Relaxed structures from a DFT study of these cases:
- MoO2Cl2 adsorbed on a full inhibitor layer of 3-hexyne (bound by hexyne → C6H9* + ½ H2; 3.4 per nm²) on bare Co(0001)
- MoO2Cl2 adsorbed on a full inhibitor layer of 3-hexyne (bound by hexyne → C6H9* + ½ H2; 3.4 per nm²), less one molecule per cell, on bare Co(0001)
- the reaction MoO2Cl2 → MoO2Cl* + Cl* at a full inhibitor layer of 3-hexyne (bound by hexyne → C6H9* + ½ H2; 3.4 per nm²), less one molecule per cell, on bare Co(0001)

They can include metastable forms and reference structures, such as a clean host or a free molecule. Learned potentials proposed many of the starting structures, and made any amorphous part.

A slab (C30Cl2Co112H45MoO2, net moment 196.3 μB), relaxed in r2SCAN+rVV10 with the first 56 atoms held:
192
Lattice="13.0347 0 0 -6.5174 11.2884 0 0 0 27.5" pbc="T T F"
Co 3.724 0.537 6
Co 10.242 0.537 6
Co -0.466 1.344 6
Co 6.052 1.344 6
Co 1.862 2.15 6
Co 8.38 2.15 6
Co 4.19 2.957 6
Co 10.707 2.957 6
Co 0 3.763 6
Co 6.517 3.763 6
Co 2.328 4.569 6
Co 8.845 4.569 6
Co -1.862 5.375 6
Co 4.655 5.375 6
Co 0.465 6.182 6
Co 6.983 6.182 6
Co -3.724 6.988 6
Co 2.793 6.988 6
Co -1.397 7.794 6
Co 5.121 7.794 6
Co 0.931 8.601 6
Co 7.448 8.601 6
Co -3.259 9.407 6
Co 3.259 9.407 6
Co -0.931 10.213 6
Co 5.586 10.213 6
Co -5.121 11.02 6
Co 1.397 11.02 6
Co 5.121 0.269 8.001
Co 11.638 0.269 8.001
Co 0.931 1.075 8.001
Co 7.448 1.075 8.001
Co 3.259 1.881 8.001
Co 9.776 1.881 8.001
Co -0.931 2.688 8.001
Co 5.586 2.688 8.001
Co 1.397 3.494 8.001
Co 7.914 3.494 8.001
Co 3.724 4.3 8.001
Co 10.242 4.3 8.001
Co -0.465 5.107 8.001
Co 6.052 5.107 8.001
Co 1.862 5.913 8.001
Co 8.38 5.913 8.001
Co -2.328 6.719 8.001
Co 4.19 6.719 8.001
Co 0 7.526 8.001
Co 6.517 7.526 8.001
Co -4.19 8.332 8.001
Co 2.328 8.332 8.001
Co -1.862 9.138 8.001
Co 4.655 9.138 8.001
Co 0.466 9.945 8.001
Co 6.983 9.945 8.001
Co -3.724 10.751 8.001
Co 2.793 10.751 8.001
Co 3.725 0.543 10.032
Co -0.45 1.348 10.044
Co -1.843 5.376 10.04
Co -3.723 6.995 10.034
Co 2.788 7.006 10.048
Co -1.38 7.81 10.031
Co -0.913 10.209 10.04
Co 10.25 0.548 10.085
Co 6.055 1.352 10.07
Co 1.871 2.155 10.056
Co 8.41 2.153 10.079
Co 10.701 2.945 10.051
Co 4.202 2.969 10.077
Co 6.527 3.745 10.086
Co 0.004 3.798 10.053
Co 2.343 4.567 10.057
Co 8.842 4.58 10.051
Co 4.655 5.349 10.057
Co 0.462 6.2 10.075
Co 6.974 6.182 10.086
Co 5.139 7.801 10.076
Co 0.946 8.638 10.089
Co 7.445 8.581 10.062
Co -3.262 9.418 10.053
Co 3.269 9.41 10.084
Co 5.577 10.207 10.063
Co -5.121 11.026 10.053
Co 1.403 11.032 10.074
Co -0.929 2.703 11.922
Co 10.264 4.299 11.922
Co -2.327 6.717 11.909
Co 4.201 6.717 11.916
Co 6.987 9.93 11.932
Co 5.088 0.248 11.957
Co 11.73 0.272 12.016
Co 0.943 1.076 12.027
Co 7.469 1.169 12.04
Co 3.295 1.85 12.004
Co 1.345 3.483 11.993
Co 7.919 3.573 12.038
Co 5.999 5.053 12.037
Co 1.875 5.891 11.978
Co 8.438 5.941 12.028
Co -0.025 7.604 12.031
Co -4.192 8.321 11.991
Co -1.852 9.121 11.969
Co 2.777 10.728 12.026
Co -3.743 10.774 11.982
Co 9.791 1.917 12.102
Co 5.579 2.638 12.09
Co 3.69 4.314 12.094
Co -0.499 5.125 12.087
Co 6.505 7.547 12.096
Co 2.293 8.265 12.072
Co 4.626 9.187 12.104
Co 0.453 9.989 12.069
C 10.285 0.517 13.435
C 6.678 0.086 13.467
C 1.924 2.142 13.502
C 2.764 3.233 13.473
C 7.519 4.905 13.521
C 6.9 6.135 13.462
C 0.426 6.241 13.466
C 5.826 1.176 13.573
C 1.463 7.138 13.555
C 4.245 10.515 13.575
Cl -3.219 9.487 13.823
C 3.282 4.379 14.132
C -0.502 5.397 14.125
C 9.989 1.697 14.156
C 6.446 7.275 14.159
C 0.573 10.235 14.172
H -1.04 2.472 14.312
H 1.647 10.164 14.305
H 2.49 5.076 14.378
H -1.98 6.948 14.401
H 5.388 7.253 14.415
H 0.519 0.964 14.636
H 9.003 1.732 14.616
H -0.104 4.485 14.565
H 8.933 3.884 14.704
H 5.333 4.009 14.744
H 3.21 7.134 14.738
C 1.487 1.456 14.786
H 7.339 3.242 14.832
C 7.891 4.185 14.804
H -2.569 5.337 14.789
C -1.694 5.986 14.84
C 5.139 1.367 14.926
H 4.457 2.208 14.897
C 11.088 2.386 14.92
C 2.168 7.446 14.87
H -0.43 8.48 14.946
H 4.49 0.488 15.011
H 2.187 0.636 14.979
H 2.224 8.523 15.006
H 4.62 8.918 14.973
H 7.286 9.115 14.957
C 4.573 10.005 14.977
C 4.425 4.486 15.101
H 8.34 7.721 15.06
C 7.302 8.038 15.127
H 10.806 3.388 15.242
C -0.24 9.52 15.215
H 5.597 10.336 15.194
H 4.654 5.537 15.277
H -1.204 9.988 15.385
H 11.364 1.826 15.824
H 0.774 3.228 15.839
H -1.472 6.156 15.902
H 2.612 10.248 15.933
C 1.434 2.373 16.001
H 6.902 0.802 16.083
H 4.165 4.051 16.076
C 7.723 4.943 16.114
H 1.621 5.713 16.085
C 1.613 6.803 16.138
H 6.945 7.87 16.147
C 3.665 10.455 16.122
C 6.024 1.444 16.169
H 2.426 2.758 16.243
H 8.392 5.801 16.164
H 0.307 9.518 16.164
H 10.268 0.231 16.329
H 6.706 5.305 16.261
H 0.591 7.117 16.338
H 6.364 2.46 16.367
H 1.066 1.826 16.867
H 7.97 4.281 16.948
H 5.458 1.117 17.045
H 2.229 7.099 16.99
H 3.948 9.917 17.029
O -4.842 10.454 17.155
O 6.032 8.805 18.167
Mo 6.869 10.292 18.224
Cl 12.213 0.904 18.798

A slab (C30Cl2Co112H45MoO2, net moment 197.7 μB), relaxed in r2SCAN+rVV10 with the first 56 atoms held:
192
Lattice="13.0347 0 0 -6.5174 11.2884 0 0 0 27.5" pbc="T T F"
Co 3.724 0.537 6
Co 10.242 0.537 6
Co -0.466 1.344 6
Co 6.052 1.344 6
Co 1.862 2.15 6
Co 8.38 2.15 6
Co 4.19 2.957 6
Co 10.707 2.957 6
Co 0 3.763 6
Co 6.517 3.763 6
Co 2.328 4.569 6
Co 8.845 4.569 6
Co -1.862 5.375 6
Co 4.655 5.375 6
Co 0.465 6.182 6
Co 6.983 6.182 6
Co -3.724 6.988 6
Co 2.793 6.988 6
Co -1.397 7.794 6
Co 5.121 7.794 6
Co 0.931 8.601 6
Co 7.448 8.601 6
Co -3.259 9.407 6
Co 3.259 9.407 6
Co -0.931 10.213 6
Co 5.586 10.213 6
Co -5.121 11.02 6
Co 1.397 11.02 6
Co 5.121 0.269 8.001
Co 11.638 0.269 8.001
Co 0.931 1.075 8.001
Co 7.448 1.075 8.001
Co 3.259 1.881 8.001
Co 9.776 1.881 8.001
Co -0.931 2.688 8.001
Co 5.586 2.688 8.001
Co 1.397 3.494 8.001
Co 7.914 3.494 8.001
Co 3.724 4.3 8.001
Co 10.242 4.3 8.001
Co -0.465 5.107 8.001
Co 6.052 5.107 8.001
Co 1.862 5.913 8.001
Co 8.38 5.913 8.001
Co -2.328 6.719 8.001
Co 4.19 6.719 8.001
Co 0 7.526 8.001
Co 6.517 7.526 8.001
Co -4.19 8.332 8.001
Co 2.328 8.332 8.001
Co -1.862 9.138 8.001
Co 4.655 9.138 8.001
Co 0.466 9.945 8.001
Co 6.983 9.945 8.001
Co -3.724 10.751 8.001
Co 2.793 10.751 8.001
Co 3.729 0.565 10.014
Co -0.446 1.353 10.045
Co 1.872 2.157 10.047
Co 10.706 2.947 10.042
Co 2.353 4.573 10.047
Co 4.66 5.356 10.037
Co -3.708 6.952 10.003
Co 2.794 7.018 10.039
Co -1.391 7.801 10.05
Co -3.258 9.409 10.024
Co 10.254 0.549 10.074
Co 6.056 1.348 10.068
Co 8.415 2.151 10.065
Co 4.211 2.978 10.079
Co 6.534 3.738 10.052
Co 0.008 3.805 10.057
Co 8.844 4.584 10.068
Co -1.828 5.379 10.056
Co 0.463 6.201 10.078
Co 7 6.204 10.112
Co 5.142 7.801 10.087
Co 0.936 8.628 10.09
Co 7.399 8.622 10.054
Co 3.276 9.409 10.069
Co -0.92 10.202 10.058
Co 5.59 10.21 10.102
Co -5.139 11.018 10.073
Co 1.396 11.025 10.057
Co -4.251 8.247 11.833
Co -0.919 2.707 11.918
Co 10.282 4.291 11.916
Co 1.89 5.904 11.949
Co 4.203 6.718 11.904
Co -3.693 10.779 11.924
Co 5.088 0.252 11.978
Co 11.72 0.287 12.014
Co 0.95 1.106 12.048
Co 7.476 1.159 12.01
Co 3.286 1.881 11.989
Co 1.359 3.494 11.973
Co 7.922 3.548 11.998
Co 5.984 5.03 11.99
Co -2.33 6.74 11.97
Co -1.89 9.149 12.014
Co 2.768 10.728 11.991
Co 9.795 1.922 12.088
Co 5.585 2.63 12.09
Co 3.697 4.32 12.105
Co -0.491 5.128 12.12
Co -0.043 7.594 12.059
Co 2.278 8.275 12.064
Co 4.615 9.195 12.108
Co 0.459 9.976 12.064
Co 7.029 9.96 12.109
Co 8.428 5.878 12.159
Co 6.492 7.526 12.168
C 10.244 0.512 13.407
C 6.725 0.092 13.463
C 1.923 2.189 13.529
C 2.777 3.265 13.483
C 6.586 5.975 13.539
C 0.564 6.134 13.476
C 1.483 7.153 13.548
C 5.906 1.201 13.574
C 7.38 4.857 13.559
O -2.702 10.332 13.568
C 4.177 10.505 13.565
Mo -4.132 9.268 14.005
C 9.929 1.671 14.146
Cl -3.409 6.902 14.102
O -5.669 10.101 14.097
C 3.312 4.391 14.163
C -0.14 5.152 14.202
H 4.956 7.117 14.173
C 6.043 7.066 14.228
C 0.6 10.229 14.158
H 0.393 4.212 14.313
H 1.67 10.155 14.314
H -1.258 2.785 14.404
H 2.539 5.117 14.374
H 8.922 1.701 14.554
H 8.938 3.879 14.57
H 0.546 1.016 14.691
H 7.41 3.085 14.733
H 3.255 7.152 14.687
C 1.491 1.542 14.836
C 7.881 4.072 14.759
C 2.221 7.474 14.839
C 5.222 1.385 14.93
H 4.554 2.235 14.909
H 5.342 4.033 14.858
H -0.415 8.459 14.876
H 2.284 8.553 14.943
H 4.566 0.513 14.996
H 2.221 0.752 15.041
C 10.999 2.303 15.002
H 4.516 8.934 14.986
C 4.471 10.019 14.98
C 4.398 4.442 15.202
H -2.042 5.001 15.242
C -0.25 9.502 15.158
H 5.493 10.352 15.18
C -1.062 5.461 15.349
H -1.227 9.953 15.28
H 4.571 5.477 15.491
H -1.217 6.53 15.474
C 6.578 7.577 15.538
H 11.5 1.552 15.624
H 10.579 3.052 15.672
H 7.624 7.329 15.686
H 6.469 8.648 15.664
H 0.604 3.178 15.987
H 6.99 0.793 16.063
C 1.399 2.436 16.067
H 4.108 3.903 16.113
H 1.722 5.783 16.132
H 0.245 9.502 16.136
H 2.587 10.02 16.122
C 3.578 10.473 16.137
H 9.954 0.262 16.168
C 6.103 1.421 16.178
C 7.758 4.663 16.158
C 1.729 6.874 16.153
H 2.333 2.961 16.26
H -0.624 5.071 16.275
H 8.375 5.553 16.272
Cl -3.547 9.198 16.337
H 6.43 2.43 16.423
H 6.733 4.916 16.425
H 6.028 7.099 16.36
H 0.728 7.211 16.411
H 1.18 1.814 16.937
H 8.116 3.923 16.879
H 5.542 1.041 17.034
H 2.404 7.185 16.954
H 4.052 10.172 17.075

A slab (C24Cl2Co112H36MoO2, net moment 197.8 μB), relaxed in r2SCAN+rVV10 with the first 56 atoms held:
177
Lattice="13.0347 0 0 -6.5174 11.2884 0 0 0 22.5" pbc="T T F"
Co 3.724 0.537 6
Co 10.242 0.537 6
Co -0.466 1.344 6
Co 6.052 1.344 6
Co 1.862 2.15 6
Co 8.38 2.15 6
Co 4.19 2.957 6
Co 10.707 2.957 6
Co 0 3.763 6
Co 6.517 3.763 6
Co 2.328 4.569 6
Co 8.845 4.569 6
Co -1.862 5.375 6
Co 4.655 5.375 6
Co 0.465 6.182 6
Co 6.983 6.182 6
Co -3.724 6.988 6
Co 2.793 6.988 6
Co -1.397 7.794 6
Co 5.121 7.794 6
Co 0.931 8.601 6
Co 7.448 8.601 6
Co -3.259 9.407 6
Co 3.259 9.407 6
Co -0.931 10.213 6
Co 5.586 10.213 6
Co -5.121 11.02 6
Co 1.397 11.02 6
Co 5.121 0.269 8.001
Co 11.638 0.269 8.001
Co 0.931 1.075 8.001
Co 7.448 1.075 8.001
Co 3.259 1.881 8.001
Co 9.776 1.881 8.001
Co -0.931 2.688 8.001
Co 5.586 2.688 8.001
Co 1.397 3.494 8.001
Co 7.914 3.494 8.001
Co 3.724 4.3 8.001
Co 10.242 4.3 8.001
Co -0.465 5.107 8.001
Co 6.052 5.107 8.001
Co 1.862 5.913 8.001
Co 8.38 5.913 8.001
Co -2.328 6.719 8.001
Co 4.19 6.719 8.001
Co 0 7.526 8.001
Co 6.517 7.526 8.001
Co -4.19 8.332 8.001
Co 2.328 8.332 8.001
Co -1.862 9.138 8.001
Co 4.655 9.138 8.001
Co 0.466 9.945 8.001
Co 6.983 9.945 8.001
Co -3.724 10.751 8.001
Co 2.793 10.751 8.001
Co 3.683 0.554 9.998
Co -0.449 1.343 10.044
Co 6.058 1.37 10.048
Co 10.709 2.95 10.041
Co -1.842 5.377 10.041
Co -3.725 6.984 10.019
Co 2.787 6.998 10.046
Co -1.392 7.811 10.032
Co 7.436 8.586 10.043
Co -0.904 10.185 10.043
Co 10.243 0.542 10.074
Co 1.862 2.164 10.068
Co 8.41 2.158 10.076
Co 4.202 2.967 10.095
Co 0.005 3.795 10.054
Co 6.529 3.757 10.112
Co 2.346 4.566 10.069
Co 8.837 4.571 10.065
Co 4.653 5.348 10.068
Co 0.467 6.194 10.068
Co 6.974 6.182 10.084
Co 5.13 7.797 10.073
Co 0.947 8.625 10.084
Co -3.25 9.427 10.065
Co 3.273 9.405 10.08
Co 5.571 10.207 10.065
Co -5.117 11.026 10.067
Co 1.395 11.024 10.063
Co 5.05 0.247 11.828
Co -0.921 2.697 11.918
Co 10.273 4.301 11.922
Co -2.337 6.733 11.909
Co 4.195 6.722 11.925
Co -4.198 8.325 11.913
Co 7.006 9.934 11.934
Co 11.729 0.269 12.015
Co 0.951 1.071 12.036
Co 7.467 1.142 11.989
Co 3.316 1.85 12.048
Co 1.347 3.485 12.007
Co 1.878 5.901 11.992
Co 8.442 5.944 12.028
Co -0.041 7.6 12.001
Co 2.301 8.279 12.05
Co -1.889 9.128 12.03
Co -3.725 10.741 12.049
Co 2.761 10.729 12.019
Co 9.807 1.923 12.058
Co 5.614 2.642 12.112
Co 7.924 3.59 12.102
Co 3.692 4.308 12.116
Co -0.498 5.125 12.077
Co 5.996 5.076 12.06
Co 6.49 7.553 12.073
Co 4.631 9.192 12.102
Co 0.481 9.987 12.081
C 10.231 0.548 13.409
C 0.422 6.236 13.446
C 1.907 2.137 13.515
C 2.729 3.242 13.503
C 6.959 6.214 13.456
C 1.382 7.218 13.501
C 4.21 10.55 13.549
C 7.508 4.952 13.57
O 6.742 1.808 13.733
Mo 5.816 0.237 13.995
C 9.959 1.742 14.116
C -0.503 5.406 14.121
C 6.504 7.384 14.117
O 0.477 10.239 14.111
C 3.328 4.326 14.183
Cl -2.679 9.791 14.155
H -1.053 2.481 14.3
H -1.93 6.994 14.424
H 8.96 1.83 14.539
H 2.624 5.109 14.461
H 5.49 7.318 14.511
H 0.509 0.916 14.606
H -0.102 4.5 14.568
H 2.274 8.765 14.648
H 7.294 9.343 14.644
H -2.596 5.382 14.695
H -4.564 8.036 14.665
C 1.462 1.427 14.785
H 5.202 3.452 14.791
H 8.865 3.907 14.811
C -1.703 5.997 14.819
C 1.966 7.733 14.8
C 11.066 2.4 14.895
C 7.868 4.336 14.913
C 7.432 8.285 14.888
H 4.498 8.944 14.947
H 2.194 0.634 14.971
H 2.884 7.164 14.999
C 4.47 10.032 14.959
H 7.215 3.481 15.093
C 4.507 4.228 15.102
H 5.04 5.179 15.144
H 10.797 3.402 15.228
H 5.481 10.35 15.239
H 2.445 10.438 15.674
H 11.323 1.818 15.79
H 0.096 8.183 15.787
H 0.686 3.153 15.873
H -1.519 6.105 15.895
Cl 4.832 0.946 16.011
C 1.37 2.315 16.02
H 8.564 6.089 15.998
C 1.027 7.653 15.996
H 7.281 8.174 15.968
C 3.476 10.502 16.024
H 4.179 3.986 16.121
C 7.853 5.27 16.115
H 0.792 6.617 16.246
H 10.169 0.247 16.318
H 2.35 2.714 16.278
H 6.867 5.702 16.284
H 1.011 1.732 16.871
H 1.492 8.117 16.869
H 3.573 9.884 16.919
H 8.129 4.709 17.01

A slab (C24Cl2Co112H36MoO2, net moment 197.8 μB), relaxed in r2SCAN+rVV10 with the first 56 atoms held:
177
Lattice="13.0347 0 0 -6.5174 11.2884 0 0 0 22.5" pbc="T T F"
Co 3.724 0.537 6
Co 10.242 0.537 6
Co -0.466 1.344 6
Co 6.052 1.344 6
Co 1.862 2.15 6
Co 8.38 2.15 6
Co 4.19 2.957 6
Co 10.707 2.957 6
Co 0 3.763 6
Co 6.517 3.763 6
Co 2.328 4.569 6
Co 8.845 4.569 6
Co -1.862 5.375 6
Co 4.655 5.375 6
Co 0.465 6.182 6
Co 6.983 6.182 6
Co -3.724 6.988 6
Co 2.793 6.988 6
Co -1.397 7.794 6
Co 5.121 7.794 6
Co 0.931 8.601 6
Co 7.448 8.601 6
Co -3.259 9.407 6
Co 3.259 9.407 6
Co -0.931 10.213 6
Co 5.586 10.213 6
Co -5.121 11.02 6
Co 1.397 11.02 6
Co 5.121 0.269 8.001
Co 11.638 0.269 8.001
Co 0.931 1.075 8.001
Co 7.448 1.075 8.001
Co 3.259 1.881 8.001
Co 9.776 1.881 8.001
Co -0.931 2.688 8.001
Co 5.586 2.688 8.001
Co 1.397 3.494 8.001
Co 7.914 3.494 8.001
Co 3.724 4.3 8.001
Co 10.242 4.3 8.001
Co -0.465 5.107 8.001
Co 6.052 5.107 8.001
Co 1.862 5.913 8.001
Co 8.38 5.913 8.001
Co -2.328 6.719 8.001
Co 4.19 6.719 8.001
Co 0 7.526 8.001
Co 6.517 7.526 8.001
Co -4.19 8.332 8.001
Co 2.328 8.332 8.001
Co -1.862 9.138 8.001
Co 4.655 9.138 8.001
Co 0.466 9.945 8.001
Co 6.983 9.945 8.001
Co -3.724 10.751 8.001
Co 2.793 10.751 8.001
Co 3.705 0.54 10.019
Co -0.455 1.341 10.037
Co 6.075 1.347 10.045
Co 10.7 2.949 10.04
Co 0.003 3.793 10.05
Co -1.843 5.376 10.039
Co -3.731 6.992 10.037
Co 2.791 6.998 10.041
Co -1.387 7.809 10.026
Co 10.242 0.543 10.076
Co 8.395 2.147 10.099
Co 1.863 2.155 10.064
Co 4.18 2.961 10.064
Co 6.534 3.766 10.063
Co 2.342 4.564 10.062
Co 8.84 4.578 10.066
Co 4.651 5.345 10.062
Co 0.463 6.194 10.067
Co 6.97 6.184 10.098
Co 5.135 7.801 10.082
Co 0.946 8.631 10.082
Co 7.446 8.578 10.063
Co -3.259 9.418 10.064
Co 3.272 9.41 10.084
Co -0.914 10.209 10.058
Co 5.577 10.203 10.063
Co -5.116 11.02 10.061
Co 1.395 11.031 10.08
Co 5.081 0.289 11.922
Co -0.927 2.697 11.913
Co 5.57 2.674 11.931
Co 10.264 4.305 11.924
Co -2.33 6.719 11.905
Co 4.2 6.712 11.924
Co 6.99 9.928 11.934
Co 11.725 0.267 12.007
Co 0.941 1.069 12.019
Co 3.302 1.838 12.041
Co 1.343 3.482 12.003
Co 1.884 5.887 11.978
Co 8.431 5.954 12.05
Co -0.028 7.573 12.003
Co -4.186 8.323 11.996
Co 2.303 8.267 12.046
Co -1.851 9.127 11.977
Co 2.748 10.73 12.03
Co -3.726 10.758 12.022
Co 7.443 1.153 12.059
Co 9.805 1.932 12.061
Co 7.913 3.587 12.074
Co 3.694 4.293 12.116
Co -0.497 5.115 12.079
Co 6.001 5.06 12.052
Co 6.488 7.551 12.106
Co 4.622 9.195 12.114
Co 0.466 9.955 12.07
C 10.268 0.564 13.4
C 1.889 2.115 13.506
C 2.693 3.23 13.496
C 0.455 6.207 13.451
C 6.889 6.162 13.476
C 1.425 7.176 13.506
C 7.51 4.931 13.564
C 4.191 10.547 13.556
Cl -3.164 9.403 13.901
Mo 5.927 0.124 14.079
O 7.135 1.4 14.057
C 10.042 1.765 14.111
C -0.467 5.378 14.128
O 0.301 9.905 14.105
C 3.39 4.245 14.188
C 6.337 7.28 14.153
H -0.956 2.472 14.28
H 5.287 7.155 14.426
H 2.772 5.084 14.502
H -1.853 6.987 14.492
H 0.477 0.9 14.585
H 9.057 1.866 14.554
H -0.065 4.463 14.555
H 5.191 3.175 14.687
H -2.558 5.387 14.716
H 2.287 8.712 14.685
C 1.442 1.388 14.765
H 8.895 3.882 14.767
C 2.038 7.66 14.803
H 7.06 9.213 14.843
H 2.156 0.573 14.921
C 11.165 2.401 14.879
C 7.886 4.277 14.885
C -1.649 5.975 14.853
H 2.994 7.133 14.929
H 7.26 3.397 15.034
H 4.492 8.98 15.001
C 4.422 10.066 14.983
C 4.572 3.986 15.071
H 8.177 7.885 15.076
C 7.125 8.153 15.096
H 10.908 3.403 15.22
H 5.19 4.88 15.155
H 5.409 10.431 15.29
H 2.361 10.431 15.614
H 11.417 1.807 15.769
Cl 4.62 0.542 15.946
H 0.715 3.106 15.898
H -1.453 6.04 15.931
H 0.219 7.993 15.916
C 1.381 2.249 16.019
C 1.171 7.475 16.039
C 3.377 10.536 15.999
H 4.252 3.704 16.083
C 7.85 5.158 16.126
H 8.555 5.986 16.053
H 6.755 8.034 16.12
H 0.973 6.419 16.232
H 10.03 0.294 16.264
H 2.371 2.623 16.278
H 6.859 5.576 16.308
H 1.016 1.656 16.861
H 1.674 7.892 16.914
H 3.459 9.948 16.916
H 8.123 4.559 16.998

A slab (C24Cl2Co112H36MoO2, net moment 197.8 μB), relaxed in r2SCAN+rVV10 with the first 56 atoms held:
177
Lattice="13.0347 0 0 -6.5174 11.2884 0 0 0 22.5" pbc="T T F"
Co 3.724 0.537 6
Co 10.242 0.537 6
Co -0.466 1.344 6
Co 6.052 1.344 6
Co 1.862 2.15 6
Co 8.38 2.15 6
Co 4.19 2.957 6
Co 10.707 2.957 6
Co 0 3.763 6
Co 6.517 3.763 6
Co 2.328 4.569 6
Co 8.845 4.569 6
Co -1.862 5.375 6
Co 4.655 5.375 6
Co 0.465 6.182 6
Co 6.983 6.182 6
Co -3.724 6.988 6
Co 2.793 6.988 6
Co -1.397 7.794 6
Co 5.121 7.794 6
Co 0.931 8.601 6
Co 7.448 8.601 6
Co -3.259 9.407 6
Co 3.259 9.407 6
Co -0.931 10.213 6
Co 5.586 10.213 6
Co -5.121 11.02 6
Co 1.397 11.02 6
Co 5.121 0.269 8.001
Co 11.638 0.269 8.001
Co 0.931 1.075 8.001
Co 7.448 1.075 8.001
Co 3.259 1.881 8.001
Co 9.776 1.881 8.001
Co -0.931 2.688 8.001
Co 5.586 2.688 8.001
Co 1.397 3.494 8.001
Co 7.914 3.494 8.001
Co 3.724 4.3 8.001
Co 10.242 4.3 8.001
Co -0.465 5.107 8.001
Co 6.052 5.107 8.001
Co 1.862 5.913 8.001
Co 8.38 5.913 8.001
Co -2.328 6.719 8.001
Co 4.19 6.719 8.001
Co 0 7.526 8.001
Co 6.517 7.526 8.001
Co -4.19 8.332 8.001
Co 2.328 8.332 8.001
Co -1.862 9.138 8.001
Co 4.655 9.138 8.001
Co 0.466 9.945 8.001
Co 6.983 9.945 8.001
Co -3.724 10.751 8.001
Co 2.793 10.751 8.001
Co 3.681 0.556 10
Co -0.448 1.344 10.045
Co 6.06 1.369 10.046
Co 10.709 2.951 10.041
Co -1.841 5.378 10.04
Co -3.724 6.983 10.019
Co 2.789 6.998 10.045
Co -1.39 7.812 10.031
Co 7.435 8.587 10.043
Co -0.905 10.186 10.042
Co 10.245 0.543 10.074
Co 1.863 2.166 10.07
Co 8.411 2.158 10.078
Co 4.202 2.965 10.094
Co 0.007 3.797 10.055
Co 6.529 3.757 10.11
Co 2.345 4.567 10.069
Co 8.84 4.572 10.064
Co 4.654 5.349 10.067
Co 0.467 6.195 10.069
Co 6.974 6.182 10.085
Co 5.13 7.798 10.075
Co 0.947 8.627 10.084
Co -3.25 9.428 10.064
Co 3.272 9.406 10.08
Co 5.573 10.208 10.065
Co -5.118 11.025 10.067
Co 1.395 11.025 10.061
Co 5.053 0.249 11.828
Co -0.92 2.698 11.919
Co 10.274 4.301 11.922
Co -2.337 6.735 11.91
Co 4.195 6.722 11.926
Co -4.198 8.325 11.912
Co 7.005 9.934 11.936
Co 11.73 0.269 12.016
Co 0.952 1.072 12.038
Co 7.466 1.142 11.989
Co 3.317 1.849 12.049
Co 1.348 3.486 12.008
Co 1.879 5.9 11.992
Co 8.443 5.944 12.03
Co -0.041 7.601 12.004
Co -1.887 9.13 12.03
Co -3.722 10.738 12.045
Co 2.759 10.728 12.021
Co 9.808 1.923 12.059
Co 5.616 2.642 12.104
Co 7.922 3.591 12.104
Co 3.693 4.307 12.117
Co -0.498 5.126 12.079
Co 5.996 5.076 12.06
Co 6.49 7.552 12.074
Co 2.3 8.279 12.05
Co 4.63 9.194 12.103
Co 0.482 9.988 12.078
C 10.231 0.548 13.41
C 0.425 6.235 13.449
C 1.91 2.135 13.518
C 2.726 3.244 13.505
C 6.96 6.213 13.458
C 1.386 7.217 13.504
C 7.511 4.952 13.573
C 4.21 10.549 13.551
O 6.747 1.81 13.736
Mo 5.823 0.238 13.996
C 9.956 1.742 14.116
C -0.504 5.41 14.122
C 6.505 7.384 14.117
O 0.485 10.241 14.111
C 3.33 4.325 14.185
Cl -2.681 9.801 14.153
H -1.045 2.432 14.313
H -1.916 7.009 14.432
H 8.957 1.829 14.537
H 2.629 5.113 14.459
H 5.492 7.318 14.512
H 0.515 0.91 14.61
H -0.108 4.499 14.565
H 2.277 8.764 14.649
H 7.295 9.343 14.641
H -2.599 5.404 14.696
H -4.562 8.037 14.662
C 1.467 1.426 14.789
H 5.202 3.448 14.788
H 8.866 3.91 14.82
C -1.7 6.009 14.823
C 1.972 7.732 14.801
C 11.06 2.408 14.891
C 7.869 4.339 14.918
C 7.434 8.286 14.886
H 2.201 0.637 14.977
H 2.894 7.166 14.996
H 4.5 8.944 14.951
C 4.473 10.033 14.962
H 7.216 3.483 15.098
C 4.509 4.223 15.102
H 5.043 5.173 15.145
H 10.813 3.432 15.167
H 5.484 10.351 15.239
H 2.449 10.429 15.681
H 11.279 1.866 15.821
H 0.108 8.181 15.795
H 0.681 3.152 15.871
H -1.515 6.11 15.9
Cl 4.842 0.949 16.013
C 1.367 2.317 16.021
H 8.561 6.092 16.004
C 1.038 7.649 16
H 7.285 8.177 15.966
C 3.481 10.504 16.027
H 4.182 3.979 16.121
C 7.85 5.274 16.12
H 0.802 6.612 16.247
H 10.167 0.253 16.311
H 2.346 2.72 16.28
H 6.863 5.706 16.286
H 1.009 1.735 16.873
H 1.507 8.108 16.873
H 3.586 9.894 16.927
H 8.124 4.713 17.016
